Relaxed structures from a DFT study of a Si dangling bond (backed by three C) near the interface of SiO2 on the polar faces of 4H-SiC

They can include metastable forms and reference structures, such as a clean host or a free molecule. Learned potentials proposed many of the starting structures, and made any amorphous part.

A reaction's end (C91H9O63Si120, net moment 1 μB), relaxed in HSE06:
283
Lattice="11.0972 0 0 -0.4268 11.089 0 -0.8096 0.6209 25.9901" pbc="T T T"
C 4.061 4.632 0.512
C 3.169 7.623 0.636
C 7.967 1.046 0.743
C 4.938 1.632 0.658
C 0.972 5.298 0.733
C 6.157 6.862 0.712
C 8.274 9.031 0.71
C 10.853 0.112 0.779
C 1.89 2.38 0.773
C 10.017 3.05 0.803
C 7.035 3.889 0.789
C 9.187 6.067 0.814
C 0.185 8.289 0.815
C 5.308 9.816 0.791
C 2.32 10.559 0.772
Si 3.63 2.896 1.243
Si 2.754 5.85 1.18
Si 5.738 5.128 1.302
Si 4.878 8.085 1.34
Si 7.037 10.326 1.282
Si 1.462 0.66 1.393
Si 6.6 2.174 1.361
Si 0.61 3.578 1.397
Si 8.74 4.319 1.401
Si -0.223 6.583 1.446
Si 7.856 7.321 1.356
Si 1.897 8.817 1.354
Si 9.983 9.498 1.387
Si 4.037 11.042 1.371
Si 9.636 1.364 1.51
C 2.754 5.841 3.131
C 6.598 2.15 3.245
C 3.624 2.897 3.169
C 5.731 5.11 3.201
C 7.879 7.318 3.238
C 4.881 8.071 3.223
C 1.909 8.803 3.239
C 7.038 10.311 3.198
C 4.039 11.034 3.248
C 1.472 0.666 3.27
C 9.606 1.386 3.342
C 0.623 3.607 3.272
C 8.739 4.356 3.271
C -0.218 6.57 3.297
C 10.003 9.519 3.266
Si 5.313 3.386 3.848
Si 2.346 4.124 3.826
Si 4.452 6.34 3.827
Si 6.595 8.57 3.839
Si 6.175 0.427 3.867
Si 3.189 1.177 3.862
Si 0.215 1.894 3.928
Si 8.302 2.632 3.896
Si 10.449 4.842 3.898
Si 7.441 5.593 3.858
Si 1.501 7.07 3.856
Si 9.585 7.802 3.893
Si 3.61 9.305 3.87
Si 0.622 10.024 3.886
Si 8.73 10.748 3.905
C 5.317 3.379 5.745
C 2.349 4.124 5.736
C 7.447 5.594 5.748
C 4.458 6.342 5.729
C 1.499 7.071 5.75
C 6.595 8.564 5.737
C 6.175 0.415 5.756
C 3.189 1.171 5.761
C 0.206 1.896 5.799
C 8.302 2.631 5.774
C 10.448 4.848 5.774
C 9.589 7.805 5.774
C 3.612 9.302 5.762
C 0.626 10.027 5.778
C 8.729 10.752 5.783
Si 1.487 0.666 6.405
Si 9.584 1.393 6.388
Si 6.59 2.136 6.378
Si 3.618 2.891 6.387
Si 0.646 3.627 6.383
Si 8.733 4.36 6.375
Si 5.734 5.11 6.36
Si 2.768 5.842 6.384
Si -0.21 6.577 6.373
Si 7.869 7.326 6.364
Si 4.889 8.065 6.372
Si 1.912 8.796 6.392
Si 10.016 9.529 6.402
Si 7.02 10.276 6.397
Si 4.042 11.024 6.391
C 5.733 5.112 8.241
C -0.205 6.582 8.248
C 7.869 7.332 8.238
C 1.485 0.669 8.292
C 9.583 1.39 8.257
C 6.587 2.126 8.258
C 3.619 2.884 8.283
C 0.652 3.628 8.259
C 8.738 4.358 8.251
C 2.765 5.841 8.28
C 4.892 8.063 8.265
C 1.913 8.796 8.281
C 10.018 9.534 8.285
C 7.02 10.279 8.287
C 4.04 11.02 8.285
Si 10.047 3.105 8.848
Si 6.998 3.858 8.834
Si 9.171 6.116 8.828
Si 7.88 0.918 8.915
Si 4.889 1.651 8.937
Si 1.916 2.4 8.924
Si 4.041 4.607 8.914
Si 1.059 5.346 8.914
Si 6.171 6.831 8.888
Si 3.195 7.565 8.916
Si 0.204 8.299 8.906
Si 8.302 9.045 8.904
Si 5.314 9.784 8.92
Si 2.338 10.522 8.915
Si -0.658 11.265 8.908
C 10.059 3.092 10.706
C 6.992 3.848 10.682
C 9.174 6.122 10.676
C 7.883 0.923 10.823
C 1.914 2.408 10.827
C 4.047 4.606 10.815
C 1.059 5.341 10.823
C 6.173 6.83 10.783
C 3.2 7.566 10.82
C 0.2 8.293 10.797
C 8.301 9.045 10.797
C 5.315 9.784 10.821
C 2.333 10.523 10.801
C -0.663 11.273 10.797
C 4.886 1.65 10.861
Si 8.741 4.355 11.089
Si 1.478 0.674 11.405
Si 6.61 2.166 11.446
Si 5.778 5.091 11.383
Si 2.774 5.841 11.449
Si -0.244 6.561 11.412
Si 7.89 7.298 11.388
Si 1.903 8.795 11.421
Si 10.019 9.542 11.396
Si 7.025 10.28 11.436
Si 9.592 1.425 11.451
Si 3.608 2.899 11.493
Si 0.609 3.619 11.456
Si 4.908 8.061 11.459
Si 4.028 10.999 11.474
C 8.75 4.338 12.812
C 1.48 0.675 13.261
C 5.826 5.079 13.26
C 2.808 5.843 13.348
C -0.273 6.528 13.33
C 7.909 7.267 13.284
C 1.889 8.799 13.299
C 10.022 9.556 13.265
C 7.025 10.281 13.323
C 9.586 1.451 13.424
C 6.623 2.18 13.377
C 0.569 3.623 13.405
C 4.924 8.059 13.397
C 4.026 10.984 13.393
C 3.589 2.916 13.45
Si 7.644 5.431 13.786
Si 8.357 2.878 13.865
Si 10.197 4.784 13.853
Si 4.571 6.3 13.911
Si 1.456 7.06 13.893
Si 9.601 7.817 13.853
Si 0.622 10.044 13.884
Si 8.732 10.775 13.926
Si 6.174 0.433 13.958
Si 3.165 1.146 13.956
Si 0.228 1.871 13.987
Si 5.349 3.417 13.958
Si 2.257 4.185 14.03
Si 6.668 8.527 13.954
Si 3.567 9.227 14.026
C 8.71 4.388 15.126
O 4.826 6.189 15.536
O 9.535 7.961 15.481
O 0.669 10.213 15.527
O 6.063 0.453 15.572
O 2.949 1.028 15.585
O 0.423 1.654 15.647
O 5.487 3.644 15.59
O 2.01 4.446 15.646
O 6.986 8.567 15.585
O 3.342 8.996 15.648
O 8.73 10.521 15.558
Si 8.476 9.014 16.127
Si 1.527 0.544 16.213
H 8.684 4.424 16.21
Si 5.183 4.94 16.512
H -0.274 6.23 16.597
H -0.343 5.526 16.829
O 2.375 6.786 16.933
Si 6.197 0.747 17.139
H 10.376 1.763 17.075
Si 2.377 5.171 17.055
Si 3.043 8.261 17.075
O 7.429 1.768 17.338
O 3.867 4.655 17.401
O 4.863 1.464 17.727
O 6.271 5.278 17.652
O 8.725 8.949 17.695
O 4.482 8.164 17.796
O 6.018 10.395 17.846
O 1.214 11.492 17.814
O 10.001 1.558 17.94
O 2.049 9.089 18.049
O 1.515 4.644 18.32
Si 8.591 2.16 18.388
O 8.697 3.783 18.52
Si 5.53 9.06 18.627
O 8.908 6.488 18.73
Si 8.351 7.995 18.94
Si 1.455 10.314 18.928
O 6.74 8.072 19.033
Si 4.524 2.221 19.122
O 2.967 2.625 19.242
Si 5.854 5.038 19.241
O 5.455 3.486 19.395
Si 8.664 5.076 19.498
Si 1.88 3.743 19.63
O 0.044 10.012 19.644
H 4.808 5.939 19.712
O 8.171 1.459 19.783
O 4.827 9.555 19.979
O 7.188 5.218 20.142
O 0.517 3.047 20.159
O 2.484 10.653 20.154
O 4.923 1.167 20.269
O 9.008 8.611 20.266
O 9.759 4.863 20.658
Si 4.034 10.769 20.661
Si 10.073 9.688 20.812
O 2.441 4.665 20.868
Si 8.675 1.169 21.282
Si -0.519 3.612 21.282
O 9.247 10.982 21.318
O 9.55 2.463 21.728
O 1.06 6.699 21.762
O -0.249 9.005 22.06
O 7.348 0.945 22.206
Si 1.661 5.247 22.171
O 4.514 10.691 22.208
O 0.418 4.22 22.476
Si 0.198 7.633 22.761
Si 5.622 11.53 23.059
O 9.979 6.787 23.223
O 2.538 5.494 23.508
O 5.224 1.567 23.843
O 1.149 7.926 24.043
O 8.838 4.46 24.128
O 4.122 3.699 24.242
O 9.76 2.031 24.337
O 5.076 5.995 24.325
O 3.935 8.185 24.285
O 6.677 8.246 24.304
O 6.165 10.648 24.286
O 2.629 1.584 24.385
O 2.384 10.119 24.352
O 8.711 10.38 24.358
O 0.002 11.248 24.354
Si 9.597 5.875 24.493
Si 3.681 5.173 24.616
Si 4.083 2.203 24.763
Si 5.318 7.515 24.836
Si 2.441 8.564 24.777
Si 7.313 9.676 24.846
Si 1.501 11.323 24.921
Si 9.634 11.629 24.907
Si 8.801 3.121 25.07
O -0.092 5.668 25.312
O 7.451 2.142 25.357
O 8.559 6.762 25.373
H 0.998 3.009 25.669
H 6.256 4.497 25.685
H -0.644 8.864 25.711
H 4.47 10.449 25.689

A reaction's end (C91H9O63Si120, net moment 1 μB), relaxed in HSE06:
283
Lattice="11.0972 0 0 -0.4268 11.089 0 -0.8096 0.6209 25.9901" pbc="T T T"
C 4.061 4.636 0.507
C 3.17 7.627 0.634
C 7.966 1.049 0.742
C 4.938 1.635 0.657
C 0.972 5.302 0.732
C 6.157 6.864 0.71
C 8.274 9.034 0.711
C 10.853 0.116 0.779
C 1.889 2.384 0.771
C 10.016 3.054 0.802
C 7.035 3.892 0.788
C 9.187 6.07 0.814
C 0.184 8.292 0.814
C 5.308 9.819 0.791
C 2.321 10.564 0.77
Si 3.631 2.9 1.24
Si 2.755 5.854 1.178
Si 5.738 5.131 1.299
Si 4.878 8.088 1.339
Si 7.037 10.329 1.282
Si 1.462 0.664 1.391
Si 6.6 2.178 1.361
Si 0.609 3.581 1.396
Si 8.74 4.322 1.401
Si -0.223 6.587 1.445
Si 7.856 7.323 1.356
Si 1.897 8.821 1.351
Si 9.983 9.502 1.386
Si 4.038 11.045 1.37
Si 9.635 1.368 1.509
C 2.755 5.845 3.129
C 6.599 2.155 3.245
C 3.625 2.901 3.167
C 5.732 5.114 3.199
C 7.879 7.322 3.238
C 4.882 8.074 3.222
C 1.909 8.807 3.237
C 7.038 10.316 3.2
C 4.04 11.039 3.247
C 1.472 0.671 3.267
C 9.605 1.392 3.342
C 0.622 3.612 3.271
C 8.739 4.36 3.271
C -0.218 6.574 3.296
C 10.002 9.524 3.266
Si 5.315 3.39 3.847
Si 2.345 4.128 3.824
Si 4.454 6.343 3.827
Si 6.597 8.574 3.84
Si 6.176 0.433 3.869
Si 3.189 1.181 3.858
Si 0.214 1.899 3.926
Si 8.302 2.637 3.898
Si 10.448 4.847 3.898
Si 7.441 5.597 3.86
Si 1.501 7.074 3.854
Si 9.585 7.807 3.893
Si 3.612 9.309 3.866
Si 0.622 10.028 3.882
Si 8.729 10.755 3.906
C 5.32 3.384 5.746
C 2.346 4.128 5.733
C 4.463 6.344 5.731
C 1.497 7.075 5.747
C 6.598 8.569 5.739
C 6.177 0.424 5.761
C 3.189 1.175 5.757
C 0.205 1.9 5.798
C 8.303 2.638 5.777
C 10.447 4.853 5.775
C 7.448 5.599 5.751
C 9.589 7.812 5.774
C 3.615 9.306 5.757
C 0.625 10.031 5.773
C 8.729 10.762 5.785
Si 1.486 0.669 6.399
Si 9.584 1.403 6.394
Si 6.593 2.146 6.387
Si 3.618 2.895 6.379
Si 0.642 3.631 6.384
Si 8.733 4.366 6.381
Si 5.739 5.111 6.368
Si 2.769 5.847 6.377
Si -0.214 6.582 6.375
Si 7.872 7.33 6.369
Si 4.892 8.069 6.369
Si 1.914 8.801 6.383
Si 10.014 9.537 6.399
Si 7.021 10.282 6.399
Si 4.043 11.029 6.386
C 7.872 7.333 8.246
C 1.482 0.671 8.284
C 9.583 1.404 8.268
C 6.592 2.14 8.274
C 3.62 2.888 8.269
C 0.644 3.631 8.262
C 8.741 4.364 8.258
C 5.742 5.111 8.256
C 2.769 5.847 8.267
C -0.211 6.588 8.252
C 4.896 8.069 8.261
C 1.916 8.803 8.268
C 10.013 9.545 8.28
C 7.022 10.284 8.289
C 4.042 11.025 8.278
Si 9.166 6.109 8.847
Si 7.882 0.922 8.921
Si 4.888 1.656 8.927
Si 1.918 2.401 8.905
Si 10.036 3.121 8.875
Si 7.021 3.868 8.871
Si 4.04 4.61 8.903
Si 1.064 5.352 8.898
Si 6.171 6.837 8.891
Si 3.197 7.572 8.906
Si 0.206 8.315 8.887
Si 8.302 9.047 8.908
Si 5.316 9.789 8.918
Si 2.339 10.529 8.905
Si -0.662 11.275 8.909
C 10.051 3.112 10.75
C 7.03 3.863 10.742
C 9.17 6.115 10.706
C 7.884 0.924 10.827
C 4.883 1.653 10.843
C 1.92 2.404 10.796
C 4.041 4.607 10.797
C 1.067 5.351 10.795
C 6.17 6.835 10.784
C 3.201 7.576 10.808
C 0.206 8.321 10.764
C 8.299 9.042 10.804
C 5.316 9.79 10.82
C 2.334 10.534 10.789
C -0.671 11.286 10.802
Si 8.769 4.373 11.246
Si 1.475 0.681 11.394
Si 6.6 2.159 11.439
Si 0.639 3.62 11.426
Si 5.764 5.096 11.375
Si 2.776 5.849 11.431
Si -0.23 6.592 11.357
Si 7.882 7.295 11.406
Si 1.907 8.812 11.402
Si 10.018 9.55 11.39
Si 7.025 10.281 11.441
Si 9.584 1.435 11.474
Si 3.604 2.898 11.47
Si 4.907 8.067 11.459
Si 4.027 11.004 11.467
C 8.823 4.377 13.028
C 1.469 0.683 13.249
C 5.778 5.077 13.231
C -0.231 6.591 13.219
C 6.586 2.161 13.339
C 0.64 3.617 13.338
C 2.795 5.868 13.332
C 7.889 7.253 13.309
C 1.893 8.819 13.274
C 10.016 9.557 13.257
C 7.022 10.282 13.329
C 3.583 2.91 13.415
C 4.923 8.063 13.399
C 4.017 10.982 13.389
C 9.565 1.465 13.466
Si 10.429 4.871 13.823
Si 7.538 5.423 13.847
Si 9.604 7.806 13.832
Si 3.157 1.149 13.941
Si 8.261 2.849 13.925
Si 5.32 3.406 13.933
Si 4.549 6.304 13.902
Si 1.448 7.099 13.858
Si 0.618 10.053 13.871
Si 8.732 10.773 13.936
Si 6.16 0.427 13.95
Si 0.229 1.891 13.98
Si 2.288 4.191 14.006
Si 6.665 8.53 13.964
Si 3.56 9.225 14.023
C 7.889 4.173 15.266
H 10.319 4.904 15.301
H 1.256 7.141 15.302
O 4.793 6.163 15.531
O 9.552 7.927 15.463
O 0.669 10.228 15.513
O 6.062 0.456 15.567
O 2.954 1.034 15.572
O 0.439 1.681 15.64
O 5.334 3.593 15.574
O 2.036 4.471 15.623
O 6.997 8.558 15.593
O 3.322 8.943 15.639
O 8.746 10.496 15.561
Si 8.499 8.984 16.119
Si 1.531 0.556 16.203
H 7.94 4.218 16.343
Si 5.138 4.906 16.503
Si 6.196 0.738 17.137
H 10.389 1.772 17.082
Si 2.37 5.141 17.07
O 2.398 6.757 17.054
Si 3.054 8.243 17.095
O 7.426 1.759 17.34
O 3.85 4.62 17.433
O 6.241 5.246 17.633
O 4.861 1.446 17.736
O 8.757 8.925 17.686
O 4.505 8.169 17.791
O 6.035 10.389 17.841
O 1.218 11.495 17.804
O 10.001 1.532 17.932
O 2.062 9.098 18.045
O 1.467 4.583 18.292
Si 8.595 2.141 18.385
O 8.7 3.764 18.501
Si 5.553 9.056 18.627
O 8.927 6.466 18.708
Si 8.375 7.975 18.93
Si 1.462 10.318 18.922
O 6.764 8.066 19.026
Si 4.521 2.207 19.129
O 2.961 2.604 19.248
Si 5.846 5.023 19.23
O 5.45 3.473 19.404
Si 8.671 5.058 19.478
Si 1.859 3.713 19.619
O 0.052 10.018 19.64
H 4.811 5.933 19.708
O 8.175 1.446 19.782
O 4.847 9.551 19.978
O 7.192 5.21 20.112
O 2.494 10.647 20.148
O 0.507 3.01 20.167
O 4.928 1.159 20.278
O 9.035 8.585 20.257
O 9.756 4.838 20.647
Si 4.042 10.758 20.661
O 2.417 4.657 20.843
Si 10.084 9.678 20.806
Si 8.672 1.152 21.282
Si -0.525 3.591 21.283
O 9.242 10.963 21.312
O 9.543 2.446 21.737
O 1.057 6.692 21.757
O -0.237 9.004 22.057
O 7.345 0.929 22.203
Si 1.655 5.237 22.157
O 4.514 10.675 22.21
O 0.413 4.211 22.471
Si 0.202 7.63 22.758
Si 5.619 11.521 23.058
O 9.981 6.789 23.222
O 2.541 5.478 23.491
O 5.22 1.56 23.837
O 1.156 7.92 24.04
O 8.837 4.464 24.128
O 4.135 3.7 24.243
O 9.76 2.036 24.34
O 5.074 6 24.319
O 3.938 8.193 24.284
O 6.679 8.248 24.303
O 2.38 10.122 24.349
O 6.163 10.648 24.292
O 2.628 1.589 24.384
O 8.71 10.383 24.358
O 0 11.253 24.353
Si 9.597 5.878 24.491
Si 3.681 5.173 24.607
Si 4.085 2.203 24.761
Si 5.318 7.519 24.834
Si 2.442 8.568 24.775
Si 7.314 9.678 24.847
Si 1.5 11.328 24.92
Si 9.633 11.633 24.908
Si 8.799 3.125 25.07
O -0.092 5.671 25.311
O 7.448 2.147 25.357
O 8.56 6.765 25.373
H 0.997 3.013 25.667
H 6.257 4.5 25.684
H -0.646 8.868 25.71
H 4.471 10.452 25.689
